Relaxed structures from a DFT study of interstitial H near the interface of Al2O3 on Si(001)

They can include metastable forms and reference structures, such as a clean host or a free molecule. Learned potentials proposed many of the starting structures, and made any amorphous part.

A periodic cell (Al54H5O93Si104, charge -1), relaxed in r2SCAN:
256
Lattice="10.8885 0 0 0 10.8885 0 0.0498 0.3116 31.9149" pbc="T T T"
O 9.808 1.698 0.144
O 1.431 4.212 0.077
O 4.054 7.035 0.154
Si 0.21 5.269 0.527
Si 5.132 5.87 0.546
Si 5.999 10.427 0.479
Si 8.381 2.572 0.582
Si 2.539 3.157 0.732
Si 3.038 8.216 0.659
Si 7.748 8.772 0.651
Si 10.765 0.454 0.846
Si 6.852 1.333 1.847
Si 1.366 6.955 1.789
Si 6.809 6.976 1.848
Si 9.547 4.176 1.914
Si 9.486 9.701 1.935
Si 4.101 4.316 1.996
Si 4.277 9.675 1.962
Si 1.443 1.595 2.107
Si 5.511 2.828 3.172
Si 8.199 5.606 3.19
Si 0.032 8.302 3.188
Si 2.86 0.146 3.276
Si 2.697 5.66 3.303
Si 8.185 0.141 3.372
Si 10.875 2.899 3.396
Si 5.518 8.278 3.356
Si 4.168 1.531 4.634
Si 6.849 4.218 4.558
Si 9.56 6.959 4.589
Si 1.414 9.665 4.568
Si 9.546 1.505 4.712
Si 1.382 4.277 4.682
Si 4.095 6.961 4.668
Si 6.856 9.643 4.714
Si 0.064 0.124 5.975
Si 5.491 0.155 6.022
Si 2.768 2.878 5.981
Si 8.18 2.895 6.004
Si 0.019 5.629 6.01
Si 5.48 5.565 5.953
Si 2.745 8.332 5.995
Si 8.234 8.289 6.02
Si 1.407 1.499 7.341
Si 4.129 4.23 7.337
Si 6.839 6.922 7.342
Si 6.847 1.522 7.38
Si 9.555 4.246 7.359
Si 1.397 6.976 7.368
Si 4.106 9.68 7.361
Si 9.599 9.67 7.352
Si 2.748 0.14 8.721
Si 8.236 0.146 8.707
Si 0.029 2.86 8.698
Si 5.472 2.886 8.713
Si 2.775 5.591 8.696
Si 8.201 5.591 8.725
Si 0.049 8.332 8.728
Si 5.48 8.302 8.697
Si 4.115 1.51 10.046
Si 1.399 4.228 10.04
Si 6.864 9.664 10.047
Si 9.572 1.503 10.101
Si 6.846 4.227 10.08
Si 4.134 6.937 10.079
Si 9.562 6.981 10.061
Si 1.391 9.678 10.108
Si 5.518 0.174 11.371
Si 2.739 2.845 11.394
Si 8.175 2.853 11.45
Si 0.039 5.611 11.377
Si 2.758 8.29 11.43
Si 8.208 8.318 11.448
Si 0.027 0.137 11.49
Si 5.533 5.608 11.453
Si 4.157 4.172 12.7
Si 9.538 4.287 12.717
Si 4.181 9.682 12.68
Si 1.403 1.516 12.819
Si 6.828 1.476 12.844
Si 1.377 6.928 12.79
Si 6.902 6.962 12.863
Si 9.518 9.675 12.862
Si 2.818 5.513 14.014
Si 10.842 2.937 14.064
Si 5.526 8.417 14.109
Si 2.851 10.984 14.068
Si 5.442 2.853 14.169
Si 8.269 5.566 14.236
Si 10.874 8.268 14.178
Si 8.148 0.141 14.284
Si 4.143 6.969 15.263
Si 1.442 4.183 15.371
Si 1.43 9.671 15.377
Si 9.496 1.654 15.524
Si 6.817 4.188 15.535
Si 4.098 1.461 15.563
Si 9.596 6.931 15.695
Si 6.765 9.674 15.724
Si 0.451 0.599 16.426
Si 2.158 2.274 16.576
Si 5.676 5.895 16.647
Si 2.669 8.135 16.622
Si 0.519 5.795 16.766
Si 7.947 2.725 17.036
Si 7.97 8.089 17.034
Si 5.593 0.422 17.096
O 1.571 7.012 17.162
O 6.846 6.893 17.281
O 6.965 1.377 17.5
H 0.132 0.3 17.849
H 4.878 5.354 17.762
O 3.605 8.717 17.789
O 2.216 2.349 18.233
O 0.44 5.021 18.205
O 8.521 8.741 18.397
O 8.28 3.36 18.456
O 5.197 0.361 18.725
Al 1.636 0.847 19.296
Al 1.088 3.62 19.256
O 1.517 10.024 19.268
Al 7.034 0.88 19.409
Al 3.757 8.264 19.451
O 8.794 0.603 19.584
O 2.533 4.669 19.57
O 5.459 7.622 19.574
O 0.357 2.045 19.664
Al 1.189 6.044 19.75
O 5.449 4.696 19.805
O 7.937 5.625 19.839
Al 8.655 9.632 19.936
Al 6.276 6.162 20.023
O 2.272 7.47 19.985
Al 7.628 3.782 20.136
O 10.711 7.199 20.073
O 6.588 2.29 20.303
O 6.911 10.158 20.303
Al 0.877 8.776 20.351
Al 4.469 11.081 20.424
O 2.934 1.051 20.487
Al 9.839 1.604 20.612
Al 3.934 4.425 20.565
O 0.317 4.674 20.576
Al 9.134 6.643 20.688
O 4.302 9.387 20.706
O 10.189 9.621 20.789
Al 6.046 8.693 20.985
O 9.071 3.131 21.12
O 8.093 8.112 21.081
O 4.183 3.035 21.612
O 6.112 6.631 21.767
O 5.251 0.728 21.929
O 10.632 0.924 22.015
Al 2.879 1.896 22.049
O 6.951 4.06 22.041
O 3.431 5.491 21.983
Al 5.88 2.497 22.075
Al 10.46 4.478 22.141
O 1.397 9.186 22.098
O 9.1 5.697 22.205
O 1.592 3.109 22.339
Al 10.662 10.027 22.512
O 6.241 9.141 22.741
Al 4.671 6.453 22.755
O 7.401 1.671 22.888
Al 8.362 3.122 22.949
Al 8.233 8.437 22.895
Al 6.699 10.932 22.925
Al 2.207 4.639 22.976
O 0.754 5.614 23.051
Al 7.243 5.566 23.102
O 10.022 8.286 23.156
O 8.389 10.214 23.218
O 2.213 0.842 23.259
O 4.004 7.949 23.253
Al 0.486 1.836 23.433
O 10.109 3.184 23.38
Al 2.462 8.781 23.405
O 7.662 7.137 23.943
O 5.323 2.722 23.976
O 5.519 5.544 23.971
Al 0.06 7.006 23.959
O 10.777 10.788 24.228
O 8.006 4.349 24.292
Al 5.001 9.184 24.273
O 3.031 4.144 24.423
O 5.778 10.831 24.508
O 1.504 7.858 24.584
Al 4.781 4.196 24.734
O 3.267 9.795 24.657
Al 9.158 10.462 24.823
Al 2.168 0.452 25.038
Al 5.088 1.413 25.106
O 1.11 2.1 25.121
O 10.268 6.198 25.355
Al 8.895 5.088 25.596
Al 7.397 7.667 25.64
O 5.707 8.273 25.639
O 3.453 1.575 25.691
O 8.559 9.014 25.655
Al 2.303 3.171 25.847
O 8.482 0.55 26.137
Al 2.013 8.426 26.233
O 7.702 6.085 26.426
O 1.506 10.205 26.395
O 4.51 4.338 26.506
O 1.846 4.929 26.523
O 5.862 2.005 26.589
O 9.882 4.317 26.845
O 3.483 7.408 26.779
Al 0.284 5.763 26.944
Al 3.385 5.672 27.092
Al 7.36 1.367 27.171
O 0.816 7.542 27.228
Al 8.215 9.765 27.318
Al 5.196 8.08 27.425
O 0.052 1.697 27.571
Al 0.394 10.904 27.626
Al 4.704 2.831 27.713
O 2.736 2.9 27.733
O 7.261 8.277 27.654
Al 9.798 2.923 27.901
O 9.941 9.735 27.866
O 8.053 2.643 28.092
Al 7.632 6.57 28.161
O 7.02 10.883 28.2
O 5.681 6.517 28.289
O 4.681 9.393 28.382
O 9.457 6.864 28.493
Al 10.612 8.17 28.496
O 0.573 5.248 28.709
O 4.339 1.308 28.775
Al 2.581 1.499 28.892
Al 1.896 4.139 28.92
O 3.351 5.206 28.874
O 1.66 10.904 28.947
O 5.673 3.704 28.965
Al 5.421 10.747 29.106
O 7.974 5.213 29.295
Al 5.057 5.327 29.418
Al 7.402 3.578 29.488
H 9.75 0.92 29.615
O 9.936 3.479 29.615
Al 9.837 5.367 29.58
O 1.556 2.624 29.885
O 0.375 8.614 29.988
Al 10.719 1.983 30.306
Al 1.327 9.93 30.416
O 5.707 10.916 30.83
O 7.624 3.125 31.14
O 5.54 5.499 31.055
O 10.264 5.944 31.167
H 8.242 8.696 31.196
O 0.617 0.429 31.315
O 2.682 9.461 31.344
H 3.358 2.798 31.567

A periodic cell (Al54H5O93Si104, charge -1), relaxed in r2SCAN:
256
Lattice="10.8885 0 0 0 10.8885 0 0.0498 0.3116 31.9149" pbc="T T T"
O 1.4 4.226 0.064
O 4.018 7.103 0.105
Si 0.188 5.285 0.511
Si 5.112 5.946 0.504
Si 6.019 10.405 0.491
Si 8.357 2.575 0.557
Si 10.678 0.443 0.655
Si 2.537 3.187 0.678
Si 3.007 8.26 0.684
Si 7.743 8.745 0.67
Si 6.85 1.333 1.839
Si 1.354 6.961 1.78
Si 1.416 1.545 1.943
Si 9.539 4.165 1.886
Si 4.098 4.348 1.943
Si 6.786 6.976 1.86
Si 9.493 9.704 1.888
Si 4.288 9.68 1.974
Si 5.498 2.846 3.135
Si 2.83 0.16 3.221
Si 8.186 5.591 3.173
Si 0.028 8.316 3.168
Si 8.198 0.143 3.345
Si 10.887 2.857 3.315
Si 2.697 5.665 3.28
Si 5.515 8.28 3.368
Si 6.837 4.217 4.544
Si 1.41 9.678 4.545
Si 4.143 1.546 4.587
Si 1.378 4.255 4.627
Si 9.547 6.965 4.558
Si 9.556 1.508 4.68
Si 4.084 6.963 4.663
Si 6.866 9.65 4.699
Si 5.476 5.569 5.943
Si 0.063 0.132 5.959
Si 5.48 0.171 5.982
Si 2.761 2.886 5.958
Si 8.184 2.897 5.977
Si 0.016 5.62 5.963
Si 2.738 8.344 5.978
Si 8.234 8.292 6.007
Si 1.405 1.509 7.326
Si 4.123 4.236 7.322
Si 9.554 4.255 7.334
Si 6.837 6.93 7.33
Si 1.389 6.974 7.337
Si 4.106 9.694 7.338
Si 9.598 9.677 7.337
Si 6.842 1.528 7.352
Si 2.75 0.153 8.705
Si 8.23 0.155 8.688
Si 0.029 2.874 8.682
Si 5.472 2.895 8.695
Si 2.771 5.604 8.679
Si 8.203 5.6 8.708
Si 0.049 8.335 8.708
Si 5.48 8.318 8.683
Si 4.117 1.522 10.035
Si 1.4 4.242 10.03
Si 9.561 6.992 10.049
Si 6.862 9.678 10.04
Si 9.567 1.518 10.084
Si 6.845 4.24 10.065
Si 4.132 6.953 10.065
Si 1.391 9.687 10.09
Si 5.517 0.19 11.368
Si 2.746 2.862 11.388
Si 8.172 2.867 11.439
Si 0.041 5.627 11.369
Si 5.535 5.624 11.44
Si 2.761 8.31 11.421
Si 8.21 8.331 11.44
Si 0.028 0.152 11.472
Si 4.168 4.188 12.697
Si 9.536 4.303 12.706
Si 4.178 9.703 12.683
Si 1.404 1.53 12.809
Si 6.825 1.497 12.843
Si 1.382 6.948 12.781
Si 6.9 6.979 12.858
Si 9.52 9.695 12.852
Si 2.826 5.534 14.005
Si 10.841 2.952 14.051
Si 5.527 8.438 14.11
Si 2.855 11.012 14.077
Si 5.451 2.877 14.185
Si 8.27 5.58 14.229
Si 10.884 8.296 14.168
Si 8.145 0.157 14.279
Si 4.152 6.983 15.265
Si 1.441 4.205 15.352
Si 1.439 9.691 15.386
Si 9.498 1.668 15.514
Si 4.093 1.497 15.586
Si 6.838 4.205 15.559
Si 9.596 6.961 15.672
Si 6.757 9.705 15.731
Si 0.452 0.622 16.426
Si 2.142 2.312 16.593
Si 2.68 8.149 16.629
Si 0.516 5.824 16.734
Si 5.691 5.919 16.657
Si 7.979 8.118 17.022
Si 5.588 0.461 17.128
Si 7.979 2.731 17.064
O 1.571 7.031 17.158
O 6.853 6.928 17.285
O 6.977 1.395 17.525
H 4.896 5.375 17.773
O 3.612 8.715 17.807
H 0.115 0.352 17.851
O 0.421 5.047 18.161
O 2.153 2.396 18.252
O 8.555 8.774 18.368
O 8.371 3.343 18.481
O 5.179 0.415 18.757
Al 1.611 0.894 19.303
Al 0.975 3.679 19.297
O 1.487 10.073 19.27
Al 7.042 0.886 19.437
Al 3.76 8.265 19.471
O 8.802 0.611 19.618
O 5.456 7.608 19.633
O 2.419 4.711 19.654
Al 1.141 6.112 19.729
O 0.342 2.067 19.755
O 5.335 4.752 19.811
O 7.938 5.587 19.871
Al 8.674 9.607 19.936
O 2.256 7.513 20.006
Al 6.274 6.132 20.086
O 10.696 7.292 20.052
Al 7.74 3.759 20.18
O 6.62 2.333 20.291
O 6.939 10.137 20.268
Al 0.863 8.838 20.374
Al 4.416 0.246 20.461
O 2.865 1.079 20.55
O 0.086 4.814 20.492
Al 3.861 4.456 20.603
Al 9.845 1.544 20.701
Al 9.201 6.554 20.717
O 4.296 9.427 20.692
O 10.178 9.676 20.841
Al 6.041 8.734 20.958
O 8.14 8.08 21.08
O 9.139 3.106 21.21
O 4.134 3.042 21.637
O 6.173 6.601 21.822
O 5.314 0.735 21.9
Al 2.676 2.06 22.025
O 6.975 4.056 22.038
O 3.467 5.55 22.021
Al 5.882 2.515 22.059
O 1.515 3.398 22.116
O 1.379 9.25 22.128
O 10.558 0.913 22.16
Al 10.576 4.387 22.163
O 9.129 5.653 22.27
Al 10.604 10.01 22.592
O 6.25 9.154 22.705
Al 4.726 6.47 22.794
O 7.437 1.667 22.86
Al 8.237 8.421 22.883
Al 6.748 10.941 22.915
Al 8.394 3.114 22.988
Al 2.219 4.75 22.986
O 0.763 5.688 23.043
Al 7.285 5.563 23.109
O 10.022 8.286 23.21
O 4.015 7.952 23.258
O 8.393 10.172 23.321
O 2.042 1.133 23.357
Al 2.475 8.788 23.383
O 10.156 3.158 23.518
Al 0.274 1.652 23.758
O 5.366 2.747 23.949
O 5.524 5.545 24.024
Al 0.067 7.015 23.999
O 7.673 7.165 23.979
Al 5.02 9.228 24.21
O 8.009 4.33 24.293
O 10.718 10.776 24.346
O 2.967 4.118 24.423
O 3.326 9.96 24.418
O 5.854 10.839 24.501
O 1.508 7.914 24.596
Al 4.747 4.181 24.713
Al 2.298 0.476 25.047
Al 9.077 10.494 24.983
Al 5.182 1.433 25.07
O 10.336 6.146 25.398
O 1.066 1.983 25.485
O 3.541 1.619 25.628
Al 8.959 5.027 25.559
O 5.653 8.296 25.601
Al 7.333 7.68 25.662
Al 2.374 3.163 25.911
O 8.396 9.123 25.899
O 8.637 0.984 25.953
Al 1.955 8.38 26.278
O 7.732 6.03 26.354
O 1.682 10.205 26.372
O 4.473 4.229 26.482
O 5.912 1.939 26.595
O 1.91 4.872 26.735
O 3.417 7.436 26.721
O 9.881 4.19 26.822
Al 7.423 1.272 27.12
Al 0.268 5.785 27.061
Al 3.581 5.719 27.22
O 0.795 7.546 27.285
Al 5.12 8.051 27.367
Al 0.554 10.921 27.566
O 2.802 2.767 27.74
Al 4.768 2.785 27.688
O 7.079 8.028 27.686
O 10.116 9.8 27.66
Al 8.258 9.436 27.759
Al 9.659 2.878 27.911
O 5.265 6.347 28.033
Al 7.79 6.449 28.055
O 7.962 2.54 28.197
O 7.115 10.78 28.171
O 10.693 1.507 28.285
O 9.587 6.667 28.288
O 4.714 9.355 28.399
Al 10.502 8.213 28.51
Al 1.927 4.108 28.748
O 4.484 1.282 28.812
O 0.544 5.137 28.771
O 1.822 10.892 28.907
Al 2.753 1.475 28.991
O 5.639 3.714 28.974
O 3.308 5.142 28.975
Al 5.503 10.686 29.103
H 8.797 8.767 29.193
O 7.955 5.197 29.277
Al 4.995 5.314 29.431
Al 7.331 3.57 29.517
O 9.849 3.428 29.645
Al 9.85 5.298 29.603
O 1.667 2.644 29.881
O 0.443 8.564 29.943
Al 10.878 2.035 30.098
Al 1.343 9.913 30.333
O 5.773 10.858 30.827
O 0.366 0.425 31.008
O 5.59 5.639 30.999
O 7.519 3.19 31.18
O 10.216 5.964 31.161
H 8.21 8.665 31.211
H 3.407 2.875 31.52
O 2.577 9.609 31.467
O 9.76 1.981 31.905

A periodic cell (Al54H5O93Si104, charge -1), relaxed in r2SCAN:
256
Lattice="10.8885 0 0 0 10.8885 0 0.0498 0.3116 31.9149" pbc="T T T"
O 9.795 1.744 0.012
O 1.463 4.251 0.034
Si 6.652 10.591 0.009
O 4.059 7.15 0.149
Si 0.272 5.334 0.538
Si 5.107 5.955 0.548
Si 8.402 2.632 0.605
Si 7.852 8.648 0.627
Si 10.704 0.455 0.707
Si 2.568 3.19 0.707
Si 3.125 8.364 0.78
Si 6.888 1.3 1.8
Si 1.441 7.003 1.806
Si 9.602 4.214 1.897
Si 6.793 6.984 1.879
Si 9.525 9.681 1.902
Si 4.447 9.847 1.93
Si 1.458 1.535 1.98
Si 4.114 4.343 1.981
Si 5.508 2.794 3.12
Si 2.86 0.092 3.232
Si 8.201 5.595 3.183
Si 0.063 8.306 3.192
Si 8.201 0.116 3.336
Si 0.019 2.856 3.325
Si 2.717 5.661 3.315
Si 5.49 8.323 3.343
Si 6.851 4.184 4.527
Si 4.139 1.517 4.588
Si 1.393 4.245 4.647
Si 9.562 6.962 4.572
Si 1.418 9.677 4.573
Si 9.562 1.49 4.67
Si 4.122 6.965 4.664
Si 6.871 9.628 4.7
Si 5.49 5.544 5.934
Si 0.059 0.119 5.971
Si 5.491 0.155 5.982
Si 2.777 2.868 5.966
Si 8.192 2.876 5.974
Si 0.024 5.608 5.975
Si 2.754 8.328 5.983
Si 8.243 8.285 6.016
Si 1.411 1.493 7.329
Si 4.136 4.221 7.326
Si 9.558 4.236 7.336
Si 6.846 6.907 7.327
Si 1.402 6.962 7.343
Si 4.117 9.678 7.342
Si 6.848 1.511 7.355
Si 9.598 9.667 7.351
Si 2.755 0.134 8.707
Si 8.228 0.14 8.699
Si 0.033 2.855 8.685
Si 5.478 2.876 8.7
Si 2.779 5.585 8.682
Si 8.208 5.58 8.711
Si 0.055 8.32 8.713
Si 5.485 8.294 8.681
Si 4.12 1.503 10.038
Si 1.402 4.224 10.031
Si 6.862 9.657 10.042
Si 9.57 1.5 10.089
Si 6.848 4.221 10.07
Si 4.135 6.934 10.068
Si 9.566 6.974 10.051
Si 1.396 9.67 10.095
Si 5.516 0.166 11.369
Si 2.742 2.841 11.387
Si 8.175 2.849 11.445
Si 0.042 5.606 11.372
Si 5.533 5.603 11.443
Si 2.76 8.286 11.424
Si 8.209 8.311 11.441
Si 0.027 0.132 11.477
Si 4.158 4.169 12.697
Si 9.537 4.283 12.714
Si 4.178 9.679 12.682
Si 1.4 1.512 12.812
Si 6.827 1.472 12.841
Si 1.377 6.925 12.786
Si 6.899 6.957 12.858
Si 9.517 9.673 12.856
Si 2.817 5.51 14.013
Si 10.837 2.933 14.065
Si 5.522 8.412 14.11
Si 2.847 10.983 14.068
Si 5.443 2.851 14.171
Si 8.267 5.562 14.235
Si 10.871 8.267 14.173
Si 8.144 11.025 14.285
Si 4.141 6.964 15.268
Si 1.435 4.184 15.371
Si 1.427 9.667 15.378
Si 9.49 1.65 15.532
Si 6.819 4.186 15.544
Si 4.091 1.464 15.567
Si 9.588 6.934 15.693
Si 6.756 9.673 15.729
Si 0.453 0.599 16.425
Si 2.152 2.278 16.581
Si 2.663 8.13 16.624
Si 5.676 5.893 16.653
Si 0.509 5.799 16.762
Si 7.961 8.088 17.038
Si 5.577 0.422 17.105
Si 7.944 2.72 17.053
O 1.565 7.009 17.177
O 6.84 6.891 17.306
O 6.951 1.375 17.523
H 4.88 5.35 17.771
O 3.587 8.714 17.803
H 0.142 0.313 17.855
O 2.19 2.352 18.246
O 0.419 5.03 18.209
O 8.509 8.74 18.407
O 8.277 3.342 18.484
O 5.173 0.372 18.744
Al 1.601 0.849 19.288
Al 1.052 3.624 19.252
O 1.497 10.023 19.285
Al 7.008 0.88 19.418
Al 3.728 8.263 19.46
O 8.77 0.604 19.609
O 2.494 4.668 19.596
O 5.429 7.615 19.601
O 0.329 2.049 19.68
O 5.413 4.696 19.832
Al 1.156 6.046 19.752
O 7.917 5.611 19.867
Al 8.637 9.628 19.94
Al 6.254 6.154 20.035
O 2.245 7.469 20.009
O 10.687 7.205 20.096
Al 7.624 3.773 20.155
O 6.572 2.291 20.323
O 6.897 10.154 20.318
Al 4.421 0.201 20.43
Al 0.854 8.779 20.361
O 2.875 1.044 20.521
Al 9.822 1.596 20.632
Al 3.898 4.424 20.58
O 0.267 4.679 20.576
Al 9.121 6.624 20.712
O 4.275 9.393 20.712
O 10.166 9.626 20.806
Al 6.019 8.703 20.983
O 8.078 8.102 21.095
O 9.064 3.127 21.168
O 4.126 3.029 21.631
O 6.1 6.62 21.788
O 5.225 0.724 21.93
O 10.615 0.928 22.042
O 3.405 5.494 22.006
Al 2.795 1.912 22.067
Al 5.843 2.495 22.075
O 6.923 4.054 22.057
O 1.374 9.214 22.115
Al 10.445 4.424 22.154
O 9.086 5.679 22.239
O 1.51 3.125 22.367
Al 10.633 10.032 22.521
O 6.215 9.135 22.747
Al 4.649 6.463 22.76
O 7.365 1.665 22.91
Al 8.207 8.442 22.899
Al 6.666 10.928 22.917
Al 8.323 3.115 22.978
Al 2.173 4.643 22.983
O 0.72 5.604 23.063
Al 7.22 5.57 23.106
O 9.996 8.297 23.18
O 8.357 10.219 23.241
O 2.17 0.901 23.346
O 3.975 7.962 23.26
Al 2.422 8.771 23.415
Al 0.416 1.791 23.529
O 10.066 3.16 23.454
O 5.291 2.721 23.97
O 5.483 5.558 23.988
Al 10.9 6.987 23.959
O 7.657 7.141 23.96
O 10.741 10.825 24.242
O 7.946 4.34 24.312
Al 4.976 9.178 24.277
O 2.994 4.105 24.42
O 5.738 10.826 24.511
O 1.457 7.848 24.578
Al 4.748 4.194 24.717
O 3.206 9.768 24.715
Al 9.122 10.509 24.839
Al 2.154 0.448 25.107
Al 5.078 1.422 25.108
O 1.038 2.054 25.305
O 10.237 6.152 25.361
Al 8.863 5.049 25.602
O 5.701 8.259 25.621
O 3.449 1.579 25.721
Al 7.396 7.673 25.652
O 8.524 9.07 25.685
Al 2.301 3.169 25.871
O 8.562 0.658 26.163
Al 1.99 8.434 26.21
O 7.707 6.084 26.442
O 1.433 10.219 26.442
O 4.473 4.337 26.492
O 1.829 4.925 26.501
O 5.881 2.045 26.565
O 3.454 7.41 26.735
O 9.859 4.21 26.818
Al 0.271 5.735 26.921
Al 3.356 5.685 27.067
Al 7.359 1.387 27.178
O 0.788 7.515 27.179
Al 5.154 8.08 27.376
Al 8.209 9.745 27.36
Al 4.719 2.871 27.692
O 7.246 8.272 27.66
O 2.698 2.913 27.755
Al 0.405 10.855 27.765
O 9.919 9.719 27.936
Al 9.667 2.971 28.015
O 7.954 2.639 28.216
Al 7.606 6.578 28.17
O 4.619 9.443 28.236
O 7.017 10.873 28.156
O 10.609 1.514 28.35
O 5.639 6.539 28.255
O 9.436 6.874 28.515
Al 10.628 8.132 28.475
O 4.407 1.357 28.744
O 0.52 5.219 28.679
O 3.302 5.278 28.853
O 1.792 10.937 28.946
Al 2.68 1.545 28.962
O 5.596 3.779 28.977
Al 1.895 4.19 28.953
Al 5.4 10.727 29.035
O 7.956 5.227 29.295
Al 4.991 5.409 29.428
Al 7.282 3.643 29.574
Al 9.813 5.41 29.634
O 9.907 3.522 29.69
O 1.632 2.679 29.929
O 0.558 8.597 29.861
Al 10.826 2.076 30.225
Al 1.385 9.945 30.404
O 5.594 10.765 30.749
O 0.363 0.427 31.042
O 5.508 5.593 31.038
H 7.895 0.525 31.112
O 7.57 3.265 31.214
O 10.327 6.024 31.165
H 8.479 8.422 31.269
H 3.434 2.89 31.534
O 2.589 9.629 31.532
